Relaxed crystal structures

Tl6IO12 (R-3), relaxed in r2SCAN:
{"group": "R-3", "cell": {"a": 9.776, "c": 9.64}, "sites": [["Tl", "18f", 0.0417, 0.2546, 0.6481], ["I", "3a", 0, 0, 0], ["O", "18f", 0.0211, 0.2266, 0.3994], ["O", "18f", 0.041, 0.1789, 0.8901]]}

Bi6IrO12 (R-3), relaxed in PBEsol:
{"group": "R-3", "cell": {"a": 10.199, "c": 9.325}, "sites": [["Bi", "18f", 0.0491, 0.2493, 0.655], ["Ir", "3a", 0, 0, 0], ["O", "18f", 0.0403, 0.2102, 0.393], ["O", "18f", 0.0462, 0.1793, 0.8879]]}

Bi6MgO12 (R-3), relaxed in r2SCAN:
{"group": "R-3", "cell": {"a": 10.028, "c": 9.593}, "sites": [["Bi", "18f", 0.0501, 0.2566, 0.6704], ["Mg", "3a", 0, 0, 0], ["O", "18f", 0.0381, 0.2026, 0.8916], ["O", "18f", 0.036, 0.208, 0.3808]]}
